Relaxed structures: P63/mmc MoSe2(0001) on I41/amd HfSiO4(100)

4 cells of MoSe2(0001) on 1 of HfSiO4(100), with [1-100] along [001]; the film is strained by +4.0% and −0.9% in the plane and −0.4% along its normal. The learned potential PET-MAD placed the film on the substrate, for up to three pairs of terminations. DFT then relaxed up to 6 Å on each side of the interface, with the rest of the substrate held and the rest of the film rigid, and the same atoms of each slab alone.

The interface (12 Hf, 16 Mo, 48 O, 32 Se and 12 Si atoms), relaxed in r2SCAN+rVV10:
120
Lattice="5.9625 0 0 0 6.557 0 0 0 57.6" pbc="T T F"
O 5.711 0.001 6.764
O 4.722 3.277 6.764
O 3.362 1.182 7.818
O 1.109 2.094 7.816
Si 5.926 3.277 7.821
O 1.108 4.462 7.815
O 3.361 5.371 7.816
Si 4.507 6.555 7.821
Hf 3.05 3.277 7.998
Hf 1.419 6.556 7.998
O 4.947 3.279 9.17
O 5.487 6.555 9.169
O 2.587 3.279 10.017
O 1.883 6.555 10.018
Hf 5.941 0 11.221
O 4.043 1.214 11.232
O 0.427 2.063 11.233
Si 1.5 3.277 11.23
Hf 4.493 3.279 11.221
O 0.428 4.492 11.234
O 4.044 5.342 11.233
Si 2.972 6.556 11.229
O 1.904 0 12.444
O 2.567 3.279 12.444
O 5.549 0 13.296
O 4.886 3.279 13.296
Hf 1.491 0 14.51
Si 4.472 0 14.51
O 3.395 1.213 14.51
O 1.077 2.065 14.51
Si 0 3.279 14.51
Hf 2.981 3.279 14.51
O 1.077 4.492 14.51
O 3.395 5.344 14.51
O 5.549 0 15.723
O 4.886 3.279 15.723
O 1.904 0 16.575
O 2.567 3.279 16.575
Hf 0 0 17.788
Si 2.981 0 17.788
O 4.058 1.213 17.788
O 0.414 2.065 17.788
Si 1.491 3.279 17.788
Hf 4.472 3.279 17.788
O 0.414 4.492 17.788
O 4.058 5.344 17.788
O 1.904 0 19.002
O 2.567 3.279 19.002
O 5.549 0 19.853
O 4.886 3.279 19.853
Hf 1.507 0.001 21.07
Si 4.479 0.001 21.067
O 3.408 1.218 21.064
O 1.06 2.063 21.068
Hf 2.961 3.279 21.074
Si 5.951 3.279 21.071
O 1.06 4.495 21.067
O 3.408 5.341 21.064
O 5.565 0.002 22.284
O 4.864 3.28 22.288
O 1.958 0.003 23.112
O 2.506 3.281 23.122
Hf 0.042 0.004 24.311
Hf 4.422 3.282 24.322
Si 2.945 0.004 24.441
O 4.084 1.19 24.455
O 0.379 2.097 24.468
Si 1.521 3.282 24.453
O 0.38 4.468 24.468
O 4.084 5.375 24.456
O 1.743 0.005 25.503
O 2.722 3.283 25.519
Se 5.001 0.012 27.932
Se 4.995 3.29 27.933
Se 1.985 1.652 27.978
Se 1.985 4.928 27.978
Mo 0.997 0.012 29.61
Mo 3.968 1.653 29.573
Mo 0.995 3.29 29.612
Mo 3.968 4.928 29.573
Se 4.97 0.012 31.215
Se 2.013 1.651 31.243
Se 4.969 3.29 31.217
Se 2.013 4.93 31.243
Se 3.086 0.018 34.485
Se 0.105 1.657 34.485
Se 3.086 3.296 34.485
Se 0.105 4.936 34.485
Mo 1.114 0.018 36.13
Mo 4.095 1.657 36.13
Mo 1.114 3.296 36.13
Mo 4.095 4.936 36.13
Se 3.085 0.018 37.774
Se 0.103 1.657 37.774
Se 3.085 3.296 37.774
Se 0.103 4.936 37.774
Se 1.117 0.015 41.021
Se 4.098 1.654 41.021
Se 1.117 3.293 41.021
Se 4.098 4.933 41.021
Mo 3.088 0.014 42.665
Mo 0.107 1.653 42.665
Mo 3.088 3.293 42.665
Mo 0.107 4.932 42.665
Se 1.117 0.013 44.31
Se 4.098 1.653 44.31
Se 1.117 3.292 44.31
Se 4.098 4.931 44.31
Se 3.056 0.015 47.565
Se 0.074 1.654 47.565
Se 3.056 3.293 47.565
Se 0.074 4.933 47.565
Mo 1.085 0.016 49.199
Mo 4.066 1.655 49.199
Mo 1.085 3.294 49.199
Mo 4.066 4.934 49.199
Se 3.057 0.016 50.838
Se 0.075 1.656 50.838
Se 3.057 3.295 50.838
Se 0.075 4.934 50.838

The strained slab of P63/mmc MoSe2(0001) alone (16 Mo and 32 Se atoms), relaxed in r2SCAN+rVV10:
48
Lattice="5.9625 0 0 0 6.557 0 0 0 36" pbc="T T F"
Se 4.98 0.033 6.562
Se 1.999 1.673 6.562
Se 4.98 3.312 6.562
Se 1.999 4.951 6.562
Mo 0.99 0.033 8.2
Mo 3.971 1.673 8.2
Mo 0.99 3.312 8.2
Mo 3.971 4.951 8.2
Se 4.981 0.033 9.837
Se 1.999 1.672 9.837
Se 4.981 3.312 9.837
Se 2 4.951 9.837
Se 3.059 0.037 13.07
Se 0.078 1.676 13.07
Se 3.059 3.315 13.07
Se 0.078 4.955 13.07
Mo 1.087 0.037 14.715
Mo 4.069 1.676 14.715
Mo 1.087 3.315 14.715
Mo 4.069 4.955 14.715
Se 3.058 0.037 16.359
Se 0.077 1.676 16.359
Se 3.058 3.315 16.359
Se 0.077 4.955 16.359
Se 1.09 0.034 19.606
Se 4.072 1.673 19.606
Se 1.09 3.312 19.606
Se 4.072 4.952 19.606
Mo 3.062 0.033 21.25
Mo 0.081 1.672 21.25
Mo 3.062 3.312 21.25
Mo 0.081 4.951 21.25
Se 1.091 0.032 22.895
Se 4.072 1.671 22.895
Se 1.091 3.311 22.895
Se 4.072 4.95 22.895
Se 3.029 0.034 26.15
Se 0.048 1.673 26.15
Se 3.029 3.312 26.15
Se 0.048 4.951 26.15
Mo 1.059 0.035 27.784
Mo 4.04 1.674 27.784
Mo 1.059 3.313 27.784
Mo 4.04 4.952 27.784
Se 3.03 0.035 29.423
Se 0.049 1.674 29.423
Se 3.03 3.314 29.423
Se 0.049 4.953 29.423
